Relaxed structures from a DFT study of the (201)[010] symmetric tilt grain boundary in β-Sn

They can include metastable forms and reference structures, such as a clean host or a free molecule. Learned potentials proposed many of the starting structures, and made any amorphous part.

One form of the boundary (Sn52), relaxed in r2SCAN:
{"group": "Pnma", "cell": {"a": 8.677, "b": 5.883, "c": 28.521}, "sites": [["Sn", "4c", 0.016, 0.25, 0.6483], ["Sn", "4c", 0.0362, 0.75, 0.9898], ["Sn", "4c", 0.0602, 0.75, 0.113], ["Sn", "4c", 0.0812, 0.75, 0.6709], ["Sn", "4c", 0.1092, 0.75, 0.5326], ["Sn", "4c", 0.1311, 0.25, 0.1065], ["Sn", "4c", 0.1316, 0.25, 0.2387], ["Sn", "4c", 0.1474, 0.75, 0.8235], ["Sn", "4c", 0.1521, 0.25, 0.5487], ["Sn", "4c", 0.1925, 0.25, 0.4165], ["Sn", "4c", 0.196, 0.75, 0.2121], ["Sn", "4c", 0.1984, 0.25, 0.8103], ["Sn", "4c", 0.2491, 0.25, 0.9362]]}

One form of the boundary (Sn56), relaxed in r2SCAN:
{"group": "Pbam", "cell": {"a": 8.677, "b": 30.677, "c": 5.883}, "sites": [["Sn", "4g", 0.0184, 0.3068, 0], ["Sn", "4g", 0.0305, 0.9371, 0], ["Sn", "4g", 0.0668, 0.4224, 0], ["Sn", "4g", 0.1242, 0.2152, 0], ["Sn", "4g", 0.1622, 0.8443, 0], ["Sn", "4g", 0.2169, 0.5122, 0], ["Sn", "4g", 0.243, 0.6238, 0], ["Sn", "4h", 0.0364, 0.6815, 0.5], ["Sn", "4h", 0.0749, 0.9556, 0.5], ["Sn", "4h", 0.1035, 0.824, 0.5], ["Sn", "4h", 0.1283, 0.4045, 0.5], ["Sn", "4h", 0.147, 0.5278, 0.5], ["Sn", "4h", 0.1818, 0.1162, 0.5], ["Sn", "4h", 0.1849, 0.2396, 0.5]]}

One form of the boundary (Sn52), relaxed in r2SCAN:
{"group": "Pnma", "cell": {"a": 8.677, "b": 5.883, "c": 28.523}, "sites": [["Sn", "4c", 0.0158, 0.75, 0.8517], ["Sn", "4c", 0.0363, 0.25, 0.5103], ["Sn", "4c", 0.0605, 0.25, 0.387], ["Sn", "4c", 0.081, 0.25, 0.8291], ["Sn", "4c", 0.1091, 0.25, 0.9675], ["Sn", "4c", 0.1313, 0.75, 0.3935], ["Sn", "4c", 0.1319, 0.75, 0.2612], ["Sn", "4c", 0.147, 0.25, 0.6765], ["Sn", "4c", 0.152, 0.75, 0.9513], ["Sn", "4c", 0.1925, 0.75, 0.0835], ["Sn", "4c", 0.1964, 0.25, 0.2879], ["Sn", "4c", 0.1983, 0.75, 0.6897], ["Sn", "4c", 0.2488, 0.75, 0.5638]]}

One form of the boundary (Sn56), relaxed in r2SCAN:
{"group": "Pmna", "cell": {"a": 5.883, "b": 8.677, "c": 30.537}, "sites": [["Sn", "4h", 0, 0.0329, 0.3075], ["Sn", "4h", 0, 0.0414, 0.7994], ["Sn", "4h", 0, 0.05, 0.914], ["Sn", "4h", 0, 0.1178, 0.5965], ["Sn", "4h", 0, 0.1557, 0.4755], ["Sn", "4h", 0, 0.2034, 0.0073], ["Sn", "4h", 0, 0.2573, 0.1366], ["Sn", "4h", 0, 0.2818, 0.3805], ["Sn", "4h", 0, 0.3024, 0.237], ["Sn", "4h", 0, 0.3415, 0.8553], ["Sn", "4h", 0, 0.3505, 0.7506], ["Sn", "4h", 0, 0.3994, 0.655], ["Sn", "4h", 0, 0.4208, 0.5451], ["Sn", "4h", 0, 0.4953, 0.9441]]}

The cleaved cell (Sn52), relaxed in r2SCAN with forces of up to 0.18 eV/Å left:
52
Lattice="5.8834 0 0 0 8.6766 0 0 0 41.5207" pbc="T T F"
Sn 4.414 5.515 7.412
Sn 1.473 5.64 7.949
Sn 4.414 8.528 8.236
Sn 1.473 8.628 8.645
Sn 4.414 2.865 8.905
Sn 1.473 2.933 9.454
Sn 4.414 5.855 10.42
Sn 1.473 6.081 10.884
Sn 4.414 0.252 11.243
Sn 1.473 0.298 11.699
Sn 4.414 3.246 12.058
Sn 1.473 3.394 12.492
Sn 4.414 6.723 13.628
Sn 1.473 6.12 14.025
Sn 1.473 0.965 14.643
Sn 4.414 0.81 15.106
Sn 4.414 4.089 15.334
Sn 1.473 3.671 15.924
Sn 4.414 6.817 16.811
Sn 1.473 7.432 16.815
Sn 4.414 1.592 17.995
Sn 1.473 1.218 18.626
Sn 1.473 4.931 18.667
Sn 4.414 4.44 18.87
Sn 4.414 7.811 19.767
Sn 1.473 7.368 20.432
Sn 1.473 3.029 21.089
Sn 4.414 3.473 21.754
Sn 4.414 0.102 22.651
Sn 1.473 0.593 22.854
Sn 1.473 5.557 22.895
Sn 4.414 5.93 23.526
Sn 4.414 2.478 24.71
Sn 1.473 3.094 24.705
Sn 1.473 8.01 25.596
Sn 4.414 8.428 26.187
Sn 4.414 5.149 26.415
Sn 1.473 5.304 26.878
Sn 1.473 1.781 27.495
Sn 4.414 2.385 27.893
Sn 1.473 7.732 29.028
Sn 4.414 7.584 29.463
Sn 1.473 4.637 29.821
Sn 4.414 4.59 30.277
Sn 1.473 1.743 30.636
Sn 4.414 1.517 31.101
Sn 1.473 7.271 32.066
Sn 4.414 7.204 32.615
Sn 1.473 4.29 32.876
Sn 4.414 4.19 33.285
Sn 1.473 1.301 33.571
Sn 4.414 1.176 34.109

The cleaved cell (Sn52), relaxed in r2SCAN under constraints:
52
Lattice="5.8834 0 0 0 8.6766 0 0 0 41.5207" pbc="T T F"
Sn 4.411 5.593 7.339
Sn 1.47 5.625 7.837
Sn 4.411 8.595 8.168
Sn 1.47 8.636 8.576
Sn 4.411 2.929 8.824
Sn 1.47 2.947 9.398
Sn 4.411 5.917 10.353
Sn 1.47 6.158 10.75
Sn 4.411 0.317 11.174
Sn 1.47 0.354 11.645
Sn 4.411 3.3 11.945
Sn 1.47 3.517 12.411
Sn 4.411 6.824 13.542
Sn 1.47 6.193 13.922
Sn 1.47 1.222 14.559
Sn 4.411 0.85 15.019
Sn 4.411 4.346 15.449
Sn 1.47 3.84 16.01
Sn 1.47 7.645 16.668
Sn 4.411 7.03 16.853
Sn 4.411 2.03 17.86
Sn 1.47 1.465 18.505
Sn 1.47 5.229 18.663
Sn 4.411 4.786 19.041
Sn 4.411 8.208 19.68
Sn 1.47 7.65 20.439
Sn 1.47 3.311 21.082
Sn 4.411 3.87 21.841
Sn 4.411 0.448 22.479
Sn 1.47 0.89 22.857
Sn 1.47 5.803 23.015
Sn 4.411 6.368 23.66
Sn 4.411 2.692 24.668
Sn 1.47 3.307 24.853
Sn 1.47 8.178 25.51
Sn 4.411 0.008 26.072
Sn 4.411 5.188 26.502
Sn 1.47 5.56 26.962
Sn 1.47 1.855 27.599
Sn 4.411 2.486 27.979
Sn 1.47 7.855 29.11
Sn 4.411 7.639 29.576
Sn 1.47 4.692 29.876
Sn 4.411 4.655 30.346
Sn 1.47 1.82 30.77
Sn 4.411 1.579 31.168
Sn 1.47 7.285 32.123
Sn 4.411 7.268 32.696
Sn 1.47 4.297 32.945
Sn 4.411 4.257 33.353
Sn 1.47 1.287 33.684
Sn 4.411 1.255 34.182
